Relaxed structures from a DFT study of cyclo[CH2CH2CH2CH2CH2CH2CHCH] adsorbed on Pt(111)

They can include metastable forms and reference structures, such as a clean host or a free molecule. Learned potentials proposed many of the starting structures, and made any amorphous part.

A slab (C8H14Pt76), relaxed in rev-vdW-DF2 with the first 38 atoms held:
98
Lattice="12.1874 0 0 -6.0937 10.5546 0 0 0 27.5" pbc="T T F"
Pt 0 0 6
Pt 4.811 0.555 6
Pt 9.622 1.111 6
Pt 2.245 1.667 6
Pt 7.056 2.222 6
Pt -0.321 2.777 6
Pt 4.49 3.333 6
Pt 9.301 3.889 6
Pt 1.924 4.444 6
Pt 6.735 5 6
Pt -0.641 5.555 6
Pt 4.169 6.111 6
Pt -3.207 6.666 6
Pt 1.604 7.222 6
Pt 6.414 7.777 6
Pt -0.962 8.333 6
Pt 3.849 8.888 6
Pt -3.528 9.444 6
Pt 1.283 9.999 6
Pt 3.207 0.37 8.283
Pt 8.018 0.926 8.283
Pt 0.641 1.481 8.283
Pt 5.452 2.037 8.283
Pt 10.263 2.592 8.283
Pt 2.886 3.148 8.283
Pt 7.697 3.703 8.283
Pt 0.321 4.259 8.283
Pt 5.132 4.814 8.283
Pt -2.245 5.37 8.283
Pt 2.566 5.925 8.283
Pt 7.377 6.481 8.283
Pt 0 7.036 8.283
Pt 4.811 7.592 8.283
Pt -2.566 8.147 8.283
Pt 2.245 8.703 8.283
Pt -5.132 9.258 8.283
Pt -0.321 9.814 8.283
Pt 4.49 10.369 8.283
Pt 1.607 0.181 10.543
Pt 11.225 1.289 10.537
Pt 8.666 2.405 10.533
Pt 1.298 2.951 10.539
Pt 6.095 3.52 10.53
Pt -1.275 4.068 10.538
Pt 3.531 4.621 10.535
Pt 8.344 5.185 10.54
Pt 0.967 5.738 10.537
Pt 5.774 6.299 10.539
Pt -1.597 6.85 10.53
Pt 3.207 7.409 10.54
Pt -4.164 7.965 10.54
Pt 5.443 9.075 10.54
Pt 6.413 0.736 10.567
Pt 3.875 1.821 10.587
Pt 0.65 8.534 10.564
Pt -1.915 9.641 10.566
Pt 2.856 10.184 10.582
Pt 0.009 0.007 12.835
Pt 9.639 1.119 12.833
Pt 2.258 1.668 12.841
Pt 7.079 2.265 12.799
Pt -0.309 2.784 12.832
Pt 4.496 3.349 12.823
Pt 9.317 3.898 12.834
Pt 1.934 4.441 12.834
Pt 6.742 5.018 12.831
Pt -0.633 5.551 12.831
Pt 4.175 6.123 12.833
Pt -3.207 6.672 12.834
Pt 1.611 7.217 12.825
Pt 6.419 7.787 12.832
Pt -0.971 8.303 12.807
Pt 3.85 8.896 12.838
Pt -3.524 9.449 12.838
Pt 4.845 0.551 13.014
Pt 1.269 10.021 12.998
C 5.412 0.278 15.044
C 0.733 10.333 15.028
H 7.531 0.588 15.267
H 0.545 8.2 15.338
H -1.389 10.042 15.347
H 5.87 2.35 15.439
H 4.156 1.936 15.618
C 5.178 1.571 15.813
H 2.098 8.881 15.85
C 1.011 9.072 15.835
H 7.518 1.495 17.053
H -0.641 9.199 17.231
C 5.368 1.446 17.345
C 0.459 9.13 17.274
H 4.661 0.699 17.747
H 0.675 8.155 17.74
C 6.804 1.139 17.814
H 5.051 2.414 17.764
C 1.008 10.229 18.188
H 2.101 10.106 18.288
H 7.019 1.748 18.707
H 0.59 10.043 19.192

A slab (C8H14Pt76), relaxed in rev-vdW-DF2 with the first 38 atoms held:
98
Lattice="12.1874 0 0 -6.0937 10.5546 0 0 0 27.5" pbc="T T F"
Pt 0 0 6
Pt 4.811 0.555 6
Pt 9.622 1.111 6
Pt 2.245 1.667 6
Pt 7.056 2.222 6
Pt -0.321 2.777 6
Pt 4.49 3.333 6
Pt 9.301 3.889 6
Pt 1.924 4.444 6
Pt 6.735 5 6
Pt -0.641 5.555 6
Pt 4.169 6.111 6
Pt -3.207 6.666 6
Pt 1.604 7.222 6
Pt 6.414 7.777 6
Pt -0.962 8.333 6
Pt 3.849 8.888 6
Pt -3.528 9.444 6
Pt 1.283 9.999 6
Pt 3.207 0.37 8.283
Pt 8.018 0.926 8.283
Pt 0.641 1.481 8.283
Pt 5.452 2.037 8.283
Pt 10.263 2.592 8.283
Pt 2.886 3.148 8.283
Pt 7.697 3.703 8.283
Pt 0.321 4.259 8.283
Pt 5.132 4.814 8.283
Pt -2.245 5.37 8.283
Pt 2.566 5.925 8.283
Pt 7.377 6.481 8.283
Pt 0 7.036 8.283
Pt 4.811 7.592 8.283
Pt -2.566 8.147 8.283
Pt 2.245 8.703 8.283
Pt -5.132 9.258 8.283
Pt -0.321 9.814 8.283
Pt 4.49 10.369 8.283
Pt 1.608 0.186 10.533
Pt 6.418 0.741 10.542
Pt 3.84 1.853 10.538
Pt 6.094 3.512 10.539
Pt 3.517 4.621 10.538
Pt 8.34 5.179 10.528
Pt 0.963 5.739 10.54
Pt 5.77 6.291 10.538
Pt -1.601 6.848 10.535
Pt 3.206 7.409 10.535
Pt -4.168 7.96 10.539
Pt 0.654 8.525 10.541
Pt 5.454 9.07 10.534
Pt -1.919 9.628 10.54
Pt 11.224 1.299 10.563
Pt 8.67 2.394 10.566
Pt 1.248 2.954 10.589
Pt -1.273 4.057 10.567
Pt 2.906 10.215 10.582
Pt 4.822 0.565 12.834
Pt 2.256 1.669 12.84
Pt 7.053 2.233 12.836
Pt 4.483 3.342 12.833
Pt 9.271 3.93 12.807
Pt 1.919 4.447 12.838
Pt 6.726 5.01 12.832
Pt -0.637 5.573 12.823
Pt 4.17 6.11 12.833
Pt -3.202 6.68 12.832
Pt 1.606 7.23 12.835
Pt 6.418 7.774 12.832
Pt -0.956 8.345 12.832
Pt 3.85 8.883 12.821
Pt -3.514 9.447 12.831
Pt 1.29 10.014 12.836
Pt -6.063 10.533 12.805
Pt 9.654 1.132 13.004
Pt -0.344 2.762 13.009
C 10.14 1.5 15.045
C -0.867 2.426 15.05
H -0.359 4.513 15.347
H 0.051 1.911 15.381
H 9.218 2.022 15.353
H 3.534 9.97 15.351
H -2.078 4.14 15.545
H 5.244 10.348 15.602
C 10.312 0.175 15.769
C -1.059 3.76 15.752
C 10.02 0.269 17.279
C -0.823 3.688 17.273
H 8.955 0.524 17.422
H 0.235 3.432 17.459
H 9.423 2.823 17.712
H -0.961 4.712 17.657
H 4.053 9.806 17.685
H -0.246 1.145 17.777
C 10.886 1.242 18.089
C 10.465 2.731 18.066
H 10.861 0.898 19.135
H -1.737 3.095 19.106

A slab (C8H14Pt76), relaxed in rev-vdW-DF2 with the first 38 atoms held:
98
Lattice="12.1874 0 0 -6.0937 10.5546 0 0 0 27.5" pbc="T T F"
Pt 0 0 6
Pt 4.811 0.555 6
Pt 9.622 1.111 6
Pt 2.245 1.667 6
Pt 7.056 2.222 6
Pt -0.321 2.777 6
Pt 4.49 3.333 6
Pt 9.301 3.889 6
Pt 1.924 4.444 6
Pt 6.735 5 6
Pt -0.641 5.555 6
Pt 4.169 6.111 6
Pt -3.207 6.666 6
Pt 1.604 7.222 6
Pt 6.414 7.777 6
Pt -0.962 8.333 6
Pt 3.849 8.888 6
Pt -3.528 9.444 6
Pt 1.283 9.999 6
Pt 3.207 0.37 8.283
Pt 8.018 0.926 8.283
Pt 0.641 1.481 8.283
Pt 5.452 2.037 8.283
Pt 10.263 2.592 8.283
Pt 2.886 3.148 8.283
Pt 7.697 3.703 8.283
Pt 0.321 4.259 8.283
Pt 5.132 4.814 8.283
Pt -2.245 5.37 8.283
Pt 2.566 5.925 8.283
Pt 7.377 6.481 8.283
Pt 0 7.036 8.283
Pt 4.811 7.592 8.283
Pt -2.566 8.147 8.283
Pt 2.245 8.703 8.283
Pt -5.132 9.258 8.283
Pt -0.321 9.814 8.283
Pt 4.49 10.369 8.283
Pt 1.609 0.197 10.54
Pt 6.421 0.724 10.541
Pt 11.236 1.3 10.54
Pt 3.852 1.849 10.54
Pt 8.662 2.4 10.54
Pt 6.092 3.515 10.536
Pt -1.278 4.066 10.533
Pt 8.342 5.18 10.538
Pt 5.776 6.296 10.528
Pt -1.599 6.849 10.53
Pt -4.165 7.966 10.537
Pt 5.454 9.075 10.541
Pt -1.915 9.625 10.535
Pt 2.891 10.18 10.543
Pt 1.3 2.995 10.586
Pt 3.513 4.629 10.568
Pt 0.975 5.742 10.567
Pt 3.199 7.406 10.565
Pt 0.666 8.485 10.585
Pt 0.014 0.013 12.835
Pt 4.823 0.561 12.833
Pt 9.631 1.113 12.835
Pt 2.257 1.68 12.84
Pt 7.071 2.223 12.832
Pt -0.315 2.778 12.839
Pt 4.507 3.333 12.822
Pt 9.302 3.89 12.831
Pt 6.75 5.003 12.829
Pt -0.664 5.554 12.799
Pt 4.22 6.127 12.802
Pt -3.205 6.678 12.827
Pt 6.436 7.792 12.833
Pt -0.958 8.344 12.822
Pt 3.865 8.9 12.838
Pt -3.521 9.457 12.833
Pt 1.296 10.002 12.842
Pt 1.917 4.476 13.017
Pt 1.622 7.203 13.009
C 1.849 5.104 15.047
C 1.724 6.597 15.044
H 3.964 4.63 15.162
H -0.391 7.064 15.188
H 2.669 7.078 15.343
H 0.907 4.626 15.359
C 3.055 4.531 15.787
C 0.528 7.175 15.796
H 2.899 3.448 15.926
H 0.682 8.26 15.921
H -0.159 5.502 17.009
H 3.77 6.214 16.97
C 3.385 5.194 17.141
C 0.226 6.525 17.163
H 4.237 4.624 17.548
H -0.619 7.096 17.581
H 1.65 4.334 18.137
H 1.979 7.397 18.116
C 2.272 5.246 18.198
C 1.359 6.486 18.199
H 2.759 5.207 19.186
H 0.89 6.535 19.196
